Relaxed crystal structures

Nb4Co3NiSn4 (P-43m), relaxed in r2SCAN:
{"group": "P-43m", "cell": {"a": 5.941}, "sites": [["Ni", "1a", 0, 0, 0], ["Co", "3c", 0, 0.5, 0.5], ["Nb", "4e", 0.2543, 0.2543, 0.2543], ["Sn", "4e", 0.7522, 0.7522, 0.7522]]}

Nb4Co3NiSn4H (Cm), no spin, relaxed in r2SCAN:
{"group": "Cm", "cell": {"a": 8.453, "b": 8.403, "c": 5.986, "beta": 90.72}, "sites": [["Nb", "2a", 0, 0, 0], ["Nb", "2a", 0.4451, 0, 0.0362], ["Nb", "4b", 0.2062, 0.2439, 0.5665], ["Co", "2a", 0.6953, 0, 0.3167], ["Co", "4b", 0.4603, 0.2497, 0.7973], ["Ni", "2a", 0.2112, 0, 0.3005], ["Sn", "2a", 0.4591, 0, 0.5462], ["Sn", "2a", 0.9511, 0, 0.519], ["Sn", "4b", 0.2172, 0.2704, 0.0617], ["H", "2a", 0.1846, 0, 0.8404]]}

Nb7MoCo8Sn8 (F-43m), relaxed in r2SCAN:
{"group": "F-43m", "cell": {"a": 11.839}, "sites": [["Mo", "4a", 0, 0, 0], ["Nb", "4b", 0.5, 0.5, 0.5], ["Nb", "24g", -0.0006, 0.25, 0.25], ["Co", "16e", 0.1234, 0.1234, 0.1234], ["Co", "16e", 0.6251, 0.6251, 0.6251], ["Sn", "24f", 0.2494, 0, 0], ["Sn", "4c", 0.25, 0.25, 0.25], ["Sn", "4d", 0.75, 0.75, 0.75]]}

Nb3VCo2Ni2Sn4 (Cmm2), relaxed in r2SCAN:
{"group": "Cmm2", "cell": {"a": 8.412, "b": 8.371, "c": 5.949}, "sites": [["V", "2a", 0, 0, -0.005], ["Nb", "2b", 0, 0.5, 0.0006], ["Nb", "4c", 0.25, 0.25, 0.5188], ["Ni", "4d", 0.2544, 0, 0.2642], ["Co", "4e", 0, 0.2528, 0.756], ["Sn", "2a", 0, 0, 0.5008], ["Sn", "2b", 0, 0.5, 0.5053], ["Sn", "4c", 0.25, 0.25, 0.0141]]}

Nb15MoCo16Sn16 (I-43m), relaxed in r2SCAN:
{"group": "I-43m", "cell": {"a": 11.849}, "sites": [["Mo", "2a", 0, 0, 0], ["Nb", "6b", 0, 0.5, 0.5], ["Nb", "24g", 0.2502, 0.2502, -0.0012], ["Co", "8c", 0.1223, 0.1223, 0.1223], ["Co", "24g", 0.3746, 0.3746, 0.1252], ["Sn", "12e", 0.2496, 0, 0], ["Sn", "12d", 0.25, 0.5, 0], ["Sn", "8c", 0.2483, 0.2483, 0.2483]]}
